Relaxed surfaces of ScSbNi (F-43m)

Miller indices refer to the conventional cell with roughly a = 6.1 Å. A slab's termination, or an adsorbate's site, needn't be the most stable one. Unless it was free, the lattice is the bulk crystal's, which may come from another functional.

A (100) slab (10 Ni, 10 Sb and 10 Sc atoms), relaxed in r2SCAN+rVV10:
30
Lattice="6.0568 0 0 0 6.0568 0 0 0 30.042" pbc="T T F"
Ni 1.514 4.543 7.797
Sb 3.071 0.043 8.902
Sb 6.014 2.986 8.902
Sc 6.042 0.015 9.007
Sc 3.043 3.014 9.007
Ni 1.514 1.514 10.503
Ni 4.543 4.543 10.503
Sb 6.053 0.004 12.003
Sc 0.006 3.034 11.974
Sb 3.032 3.025 12.003
Sc 3.023 6.051 11.974
Ni 4.543 1.514 13.505
Ni 1.514 4.543 13.506
Sc 0.001 0 15.021
Sb 3.029 0 15.021
Sc 3.028 3.028 15.021
Sb 6.056 3.028 15.021
Ni 1.514 1.514 16.536
Ni 4.543 4.543 16.537
Sb 3.032 3.032 18.039
Sb 6.053 6.053 18.039
Sc 3.023 0.006 18.068
Sc 0.006 3.022 18.068
Ni 4.543 1.514 19.539
Ni 1.514 4.543 19.539
Sc 3.043 3.043 21.035
Sc 6.042 6.042 21.035
Sb 6.014 3.071 21.14
Sb 3.071 6.014 21.14
Ni 1.514 1.514 22.245

A (100) slab (5 Ni, 5 Sb and 5 Sc atoms), relaxed in r2SCAN+rVV10 with the first 6 atoms held:
15
Lattice="4.2828 0 0 0 4.2828 0 0 0 28.5278" pbc="T T F"
Sc 0 0 11.993
Sb 2.141 2.141 11.993
Ni 0 2.141 13.507
Sb 0 0 15.021
Sc 2.141 2.141 15.021
Ni 2.141 0 16.535
Ni 0 2.141 7.717
Sb 0 0 8.9
Sc 2.141 2.141 9.01
Ni 2.141 0 10.505
Sb 2.141 2.141 18.037
Sc 0 0 18.062
Ni 0 2.141 19.538
Sc 2.141 2.141 21.036
Sb 0 0 21.122

A (110) slab (7 Ni, 7 Sb and 7 Sc atoms), relaxed in r2SCAN+rVV10:
21
Lattice="4.2828 0 0 0 6.0568 0 0 0 27.7484" pbc="T T F"
Sb 0 3.069 7.322
Sc 0 0.044 7.526
Ni 2.141 1.566 7.634
Sc 2.141 3.007 9.568
Ni 0 4.569 9.602
Sb 2.141 6.019 9.597
Ni 2.141 1.486 11.739
Sb 0 3.009 11.728
Sc 0 6.041 11.736
Sc 2.141 3 13.874
Ni 0 4.522 13.874
Sb 2.141 6.027 13.874
Ni 2.141 1.486 16.009
Sb 0 3.009 16.02
Sc 0 6.041 16.013
Ni 0 4.569 18.146
Sc 2.141 3.007 18.181
Sb 2.141 6.019 18.151
Ni 2.141 1.566 20.114
Sc 0 0.044 20.223
Sb 0 3.069 20.426

A (111) slab (4 Ni, 4 Sb and 4 Sc atoms), relaxed in r2SCAN+rVV10 with the first 6 atoms held:
12
Lattice="4.2828 0 0 -2.1414 3.709 0 0 0 27.1392" pbc="T T F"
Sb 2.141 1.236 10.947
Ni 0 0 11.821
Sc 0 2.473 12.695
Sb 0 0 14.444
Ni 0 2.473 15.318
Sc 2.141 1.236 16.192
Sb 0 2.473 7.59
Ni 2.141 1.236 8.317
Sc 0 0 9.178
Sb 0 2.473 17.958
Ni 2.141 1.236 18.803
Sc 0 0 19.665

A (331) slab (10 Ni, 10 Sb and 10 Sc atoms), relaxed in r2SCAN+rVV10 with the first 12 atoms held:
30
Lattice="4.2828 0 0 2.1414 9.3342 0 0 0 28.1005" pbc="T T F"
Sb 4.283 3.93 11.619
Ni 2.141 2.456 11.966
Sc 4.283 0.983 12.313
Sb 2.141 7.369 13.008
Ni 4.283 5.895 13.355
Sc 2.141 4.421 13.703
Sb 2.141 1.474 14.398
Ni 0 0 14.745
Sc 4.283 7.86 15.092
Sb 4.283 4.913 15.787
Ni 2.141 3.439 16.135
Sc 4.283 1.965 16.482
Sb 4.283 2.822 7.515
Ni 2.141 1.543 7.972
Sc 2.141 9.272 8.213
Sb 2.141 6.4 8.723
Ni 4.283 4.898 9.151
Sc 2.141 3.509 9.524
Sb 2.141 0.478 10.26
Ni 2.141 8.367 10.582
Sc 4.283 6.84 10.861
Sb 2.141 8.353 17.214
Ni 4.283 6.911 17.524
Sc 2.141 5.402 17.877
Sb 2.141 2.389 18.546
Ni 4.283 0.991 18.894
Sc 4.283 8.802 19.35
Ni 2.141 4.397 20.095
Sb 4.283 5.917 20.068
Sc 4.283 2.992 20.469

A (210) slab (10 Ni, 10 Sb and 10 Sc atoms), relaxed in r2SCAN+rVV10 with the first 12 atoms held:
30
Lattice="6.0568 0 0 -3.0284 6.7717 0 0 0 27.7663" pbc="T T F"
Sc 0 1.354 11.513
Sb 3.028 1.354 11.513
Ni 1.514 6.095 12.19
Sb 0 4.063 12.867
Sc 3.028 4.063 12.867
Ni 1.514 2.032 13.545
Sb 0 0 14.222
Sc 3.028 0 14.222
Ni -1.514 4.74 14.899
Sc 0 2.709 15.576
Sb 3.028 2.709 15.576
Ni 4.543 0.677 16.253
Sb -0.145 6.727 7.369
Sc 5.888 0.151 7.611
Ni 1.455 4.828 8.287
Sc 3.054 2.62 8.772
Sb 0.016 2.758 8.773
Ni 1.472 0.683 9.528
Sc 0.002 5.436 10.151
Sb 3.052 5.389 10.153
Ni 4.523 3.379 10.835
Sb 0.025 5.44 16.923
Sc 3.036 5.391 16.948
Ni 1.47 3.384 17.58
Sc 3.004 1.417 18.256
Sb 0.002 1.291 18.358
Ni -1.583 6.009 18.795
Sc -0.088 4.015 19.524
Sb 2.881 4.175 19.814
Ni 4.455 2.228 20.048
